Relaxed structures: P213 CoSi(100) on P42/mnm TiO2(100)

2 cells of CoSi(100) on 3 of TiO2(100), with [010] along [010]; the film is strained by +4.8% and +1.4% in the plane and −1.8% along its normal. The learned potential PET-MAD placed the film on the substrate, for up to three pairs of terminations. DFT then relaxed up to 6 Å on each side of the interface, with the rest of the substrate held and the rest of the film rigid, and the same atoms of each slab alone.

The interface (24 Co, 48 O, 24 Si and 24 Ti atoms), relaxed in r2SCAN+rVV10:
120
Lattice="0 4.5875 0 -8.8722 0 0 0 0 44.8" pbc="T T F"
O -5.917 1.715 6.91
O -2.959 1.715 6.91
O -0.002 1.715 6.91
Ti -7.397 2.211 7.885
Ti -4.44 2.211 7.885
Ti -1.482 2.211 7.885
O -8.87 3.413 8.667
O -5.912 3.413 8.667
O -2.955 3.413 8.667
O -7.392 1.005 9.253
O -4.435 1.005 9.253
O -1.478 1.005 9.253
Ti -5.925 4.555 10.127
Ti -2.967 4.555 10.127
Ti -0.01 4.555 10.127
O -7.394 3.74 11.022
O -4.437 3.74 11.022
O -1.479 3.74 11.022
O -5.914 1.45 11.536
O -2.957 1.45 11.536
O 0.001 1.45 11.536
Ti -7.394 2.294 12.44
Ti -4.436 2.294 12.44
Ti -1.479 2.294 12.44
O -5.915 3.192 13.338
O -2.957 3.192 13.338
O 0 3.192 13.338
O -7.394 0.898 13.836
O -4.436 0.898 13.836
O -1.479 0.898 13.836
Ti -5.915 0 14.734
Ti -2.957 0 14.734
Ti 0 0 14.734
O -7.394 3.689 15.632
O -4.436 3.689 15.632
O -1.479 3.689 15.632
O -5.915 1.396 16.13
O -2.957 1.396 16.13
O 0 1.396 16.13
Ti -7.394 2.294 17.028
Ti -4.436 2.294 17.028
Ti -1.479 2.294 17.028
O -5.915 3.192 17.926
O -2.957 3.192 17.926
O 0 3.192 17.926
O -7.394 0.898 18.424
O -4.436 0.898 18.424
O -1.479 0.898 18.424
Ti -5.915 0 19.321
Ti -2.957 0 19.321
Ti 0 0 19.321
O -7.393 3.699 20.205
O -4.428 3.699 20.236
O -1.478 3.691 20.226
O -0.017 1.399 20.738
O -5.867 1.391 20.761
O -2.968 1.395 20.794
Ti -7.362 2.248 21.517
Ti -1.509 2.279 21.643
Ti -4.397 2.373 21.674
O -8.854 3.262 22.496
O -5.961 3.283 22.46
O -2.901 3.283 22.522
O -7.416 1.062 23.014
O -1.453 1.034 23.182
O -4.409 1.121 23.216
Ti -8.823 4.561 23.732
Ti -5.887 4.567 23.819
Ti -3.03 4.586 24.003
O -4.477 3.65 24.606
O -7.4 4.072 24.852
O -1.399 3.693 24.982
Co -2.134 0.367 26.435
Si -1.349 2.568 26.357
Co -6.639 0.195 26.495
Si -5.753 2.417 26.584
Si -4.33 0.355 27.122
Si -8.805 0.454 27.281
Co -3.488 2.579 27.334
Co -7.944 2.599 27.381
Co -1.269 3.569 28.505
Si -6.605 1.173 28.609
Si -2.166 1.213 28.591
Co -5.679 3.563 28.557
Co -4.443 1.276 29.449
Si -7.99 3.528 29.412
Si -3.535 3.519 29.389
Co -0.021 1.307 29.474
Co -6.65 0.308 30.703
Co -2.217 0.307 30.692
Si -5.752 2.675 30.74
Si -1.33 2.692 30.737
Si -8.809 0.394 31.55
Si -4.373 0.394 31.55
Co -7.909 2.606 31.596
Co -3.473 2.606 31.596
Co -5.697 3.597 32.833
Co -1.26 3.597 32.833
Si -6.594 1.233 32.882
Si -2.158 1.233 32.882
Co -4.447 1.302 33.73
Co -0.011 1.302 33.73
Si -7.984 3.527 33.685
Si -3.547 3.527 33.685
Co -6.672 0.323 34.951
Co -2.236 0.323 34.951
Si -5.765 2.674 35.027
Si -1.329 2.674 35.027
Si -8.821 0.387 35.823
Si -4.385 0.387 35.823
Co -7.91 2.636 35.82
Co -3.474 2.636 35.82
Co -5.746 3.59 37.081
Co -1.31 3.59 37.081
Si -6.6 1.24 37.286
Si -2.163 1.24 37.286
Co -8.821 1.3 37.846
Co -4.385 1.3 37.846
Si -8.022 3.632 37.907
Si -3.586 3.632 37.907

The strained slab of P213 CoSi(100) alone (24 Co and 24 Si atoms), relaxed in r2SCAN+rVV10:
48
Lattice="0 4.5875 0 -8.8722 0 0 0 0 25.6" pbc="T T F"
Si -5.74 2.531 7.136
Si -1.304 2.531 7.136
Co -6.552 0.281 7.17
Co -2.116 0.281 7.17
Si -8.756 0.356 7.72
Si -4.32 0.356 7.72
Co -7.915 2.602 7.897
Co -3.479 2.602 7.897
Si -6.558 1.215 9.2
Si -2.122 1.215 9.2
Co -5.647 3.55 9.176
Co -1.211 3.55 9.175
Co -8.832 1.288 10.028
Co -4.396 1.288 10.028
Si -7.931 3.523 9.981
Si -3.495 3.523 9.981
Co -6.609 0.312 11.289
Co -2.173 0.312 11.289
Si -5.712 2.668 11.336
Si -1.276 2.668 11.336
Si -8.767 0.385 12.135
Si -4.331 0.385 12.135
Co -7.866 2.597 12.182
Co -3.43 2.597 12.182
Co -5.654 3.588 13.418
Co -1.218 3.588 13.418
Si -6.551 1.224 13.467
Si -2.115 1.224 13.467
Co -8.841 1.293 14.316
Co -4.404 1.293 14.316
Si -7.941 3.518 14.27
Si -3.505 3.518 14.27
Co -6.629 0.314 15.536
Co -2.193 0.314 15.536
Si -5.722 2.665 15.613
Si -1.286 2.665 15.613
Si -8.778 0.378 16.409
Si -4.342 0.378 16.409
Co -7.867 2.627 16.406
Co -3.431 2.627 16.406
Co -5.703 3.581 17.666
Co -1.267 3.581 17.666
Si -6.557 1.231 17.872
Si -2.121 1.231 17.872
Co -8.779 1.291 18.431
Co -4.343 1.291 18.431
Si -7.979 3.623 18.493
Si -3.543 3.623 18.493
